Relaxed structures: NbNiB

In NbNiB, one Ni atom in 9 was replaced by Fe or Co. All runs used one cell of 27 atoms, in which the atoms and the lattice relaxed.

NbNiB (P-62m), relaxed in r2SCAN+rVV10:
{"group": "P-62m", "cell": {"a": 5.877, "c": 3.288}, "sites": [["B", "1b", 0, 0, 0.5], ["B", "2c", "1/3", "2/3", 0], ["Nb", "3g", 0, 0.4104, 0.5], ["Ni", "3f", 0, 0.7536, 0]]}

Fe substituting for Ni in NbNiB (P-62m), 1 in 9, spin-polarized, relaxed in r2SCAN:
27
Lattice="2.9612 -5.1039 -3.2802 -2.9612 -5.1039 3.2802 -5.9228 0 -3.2807" pbc="T T T"
Ni -2.247 -6.361 -4.924
Ni -2.247 -3.847 -4.924
Nb -4.181 -7.193 -3.28
B -2.964 -5.104 -3.285
Nb -0.542 -5.104 -3.297
Nb -4.181 -3.014 -3.28
Ni 1.486 -5.104 -1.659
B -2.97 -8.497 -1.638
B -5.922 -6.813 -1.637
B 0.005 -6.808 -1.647
Ni -2.241 -6.357 -1.636
Ni -4.436 -5.104 -1.632
Ni -2.241 -3.851 -1.636
B -5.922 -3.394 -1.637
B 0.005 -3.4 -1.647
B -2.97 -1.711 -1.638
Nb -1.221 -8.114 -0.017
Nb -4.184 -7.194 0.015
B -8.866 -5.104 -0.004
Nb -6.446 -5.104 0.021
B -2.94 -5.104 0.009
Nb -0.521 -5.104 -0.005
Nb -4.184 -3.014 0.015
Nb -1.221 -2.094 -0.017
Ni -2.211 -6.352 1.642
Fe -4.386 -5.104 1.648
Ni -2.211 -3.855 1.642

Fe substituting for Ni in NbNiB (P-62m), 1 in 9, spin-polarized, relaxed in PBEsol:
27
Lattice="2.9314 -5.0777 -3.2756 -2.9314 -5.0777 3.2756 -5.8617 0 -3.2747" pbc="T T T"
Ni -2.219 -6.322 -4.923
Ni -4.389 -5.078 -4.888
Ni -2.219 -3.834 -4.923
Nb -4.136 -7.166 -3.272
B -2.924 -5.078 -3.278
Nb -0.521 -5.078 -3.29
Nb -4.136 -2.99 -3.272
Ni -4.382 -5.078 -1.669
B -2.922 -8.472 -1.636
B -5.861 -6.774 -1.636
B 0.004 -6.768 -1.641
Ni -2.214 -6.323 -1.627
Ni -2.214 -3.832 -1.627
B -5.861 -3.382 -1.636
B 0.004 -3.387 -1.641
B -2.922 -1.683 -1.636
Nb -1.205 -8.077 -0.015
Nb -4.141 -7.161 0.011
Nb -6.365 -5.078 0.022
B -2.958 -5.078 0.017
Nb -0.53 -5.078 -0.003
Nb -4.141 -2.995 0.011
Nb -1.205 -2.079 -0.015
Ni -2.204 -6.316 1.637
Fe -4.331 -5.078 1.648
Ni -2.204 -3.839 1.637
B -2.936 -5.078 3.261

Fe substituting for Ni in NbNiB (P-62m), 1 in 9, spin-polarized, relaxed in r2SCAN+rVV10:
27
Lattice="2.955 -5.0938 -3.2744 -2.955 -5.0938 3.2744 -5.9106 0 -3.2748" pbc="T T T"
Ni -2.242 -6.347 -4.915
Ni -2.242 -3.84 -4.915
Nb -4.172 -7.179 -3.274
B -2.958 -5.094 -3.279
Nb -0.541 -5.094 -3.291
Nb -4.172 -3.008 -3.274
Ni 1.483 -5.094 -1.656
B -2.964 -8.48 -1.635
B -5.91 -6.8 -1.634
B 0.005 -6.795 -1.644
Ni -2.236 -6.344 -1.633
Ni -4.425 -5.094 -1.63
Ni -2.236 -3.844 -1.633
B -5.91 -3.388 -1.634
B 0.005 -3.393 -1.644
B -2.964 -1.707 -1.635
Nb -1.218 -8.098 -0.016
Nb -4.175 -7.18 0.014
B -8.848 -5.094 -0.004
Nb -6.433 -5.094 0.02
B -2.935 -5.094 0.009
Nb -0.52 -5.094 -0.005
Nb -4.175 -3.007 0.014
Nb -1.218 -2.09 -0.016
Ni -2.207 -6.339 1.639
Fe -4.378 -5.094 1.646
Ni -2.207 -3.848 1.639

Co substituting for Ni in NbNiB (P-62m), 1 in 9, spin-polarized, relaxed in r2SCAN:
27
Lattice="2.9475 -5.0965 -3.2947 -2.9475 -5.0965 3.2947 -5.8956 0 -3.2953" pbc="T T T"
Ni -2.226 -6.352 -4.947
Ni -4.414 -5.096 -4.935
Ni -2.226 -3.841 -4.947
Nb -4.162 -7.187 -3.295
B -2.943 -5.096 -3.297
Nb -0.527 -5.096 -3.307
Nb -4.162 -3.006 -3.295
B 0 -6.8 -1.65
Ni -4.416 -5.096 -1.668
B 0 -3.393 -1.65
B -2.956 -8.484 -1.645
B -5.896 -6.801 -1.648
Ni -2.223 -6.353 -1.644
Ni -2.223 -3.84 -1.644
B -5.896 -3.392 -1.648
B -2.956 -1.709 -1.645
Nb -1.214 -8.103 -0.008
Nb -4.166 -7.183 0.007
B -8.833 -5.096 0
Nb -6.407 -5.096 0.018
B -2.951 -5.096 0.004
Nb -0.528 -5.096 -0.005
Nb -4.166 -3.01 0.007
Nb -1.214 -2.09 -0.008
Ni -2.212 -6.342 1.65
Co -4.355 -5.096 1.656
Ni -2.212 -3.851 1.65

Co substituting for Ni in NbNiB (P-62m), 1 in 9, spin-polarized, relaxed in PBEsol:
27
Lattice="2.9245 -5.0797 -3.28 -2.9245 -5.0797 3.28 -5.8479 0 -3.279" pbc="T T T"
Ni -2.207 -6.326 -4.926
Ni -4.367 -5.08 -4.899
Ni -2.207 -3.834 -4.926
Nb -4.124 -7.168 -3.276
B -2.921 -5.08 -3.279
Nb -0.516 -5.08 -3.287
Nb -4.124 -2.991 -3.276
Ni -4.362 -5.08 -1.656
B -2.913 -8.478 -1.64
B -5.848 -6.771 -1.639
B 0.003 -6.767 -1.64
Ni -2.205 -6.326 -1.634
Ni -2.205 -3.833 -1.634
B -5.848 -3.388 -1.639
B 0.003 -3.392 -1.64
B -2.913 -1.682 -1.64
Nb -1.199 -8.076 -0.006
Nb -4.126 -7.168 0.002
Nb -6.361 -5.08 0.011
B -2.951 -5.08 0.012
Nb -0.529 -5.08 -0.001
Nb -4.126 -2.992 0.002
Nb -1.199 -2.083 -0.006
Ni -2.208 -6.325 1.64
Co -4.342 -5.08 1.642
Ni -2.208 -3.834 1.64
B -2.943 -5.08 3.268

Co substituting for Ni in NbNiB (P-62m), 1 in 9, spin-polarized, relaxed in r2SCAN+rVV10:
27
Lattice="2.9415 -5.0858 -3.2891 -2.9415 -5.0858 3.2891 -5.8835 0 -3.2896" pbc="T T T"
Ni -2.221 -6.338 -4.938
Ni -4.405 -5.086 -4.926
Ni -2.221 -3.833 -4.938
Nb -4.153 -7.173 -3.29
B -2.937 -5.086 -3.291
Nb -0.526 -5.086 -3.301
Nb -4.153 -2.999 -3.29
Ni -4.406 -5.086 -1.665
B -2.949 -8.467 -1.642
B -5.884 -6.786 -1.645
B 0 -6.787 -1.647
Ni -2.219 -6.339 -1.642
Ni -2.219 -3.832 -1.642
B -5.884 -3.386 -1.645
B 0 -3.385 -1.647
B -2.949 -1.704 -1.642
Nb -1.212 -8.085 -0.007
Nb -4.157 -7.169 0.006
B -8.816 -5.086 0
Nb -6.394 -5.086 0.017
B -2.945 -5.086 0.003
Nb -0.527 -5.086 -0.005
Nb -4.157 -3.003 0.006
Nb -1.212 -2.086 -0.007
Ni -2.208 -6.328 1.647
Ni -2.208 -3.844 1.647
Co -4.347 -5.086 1.653
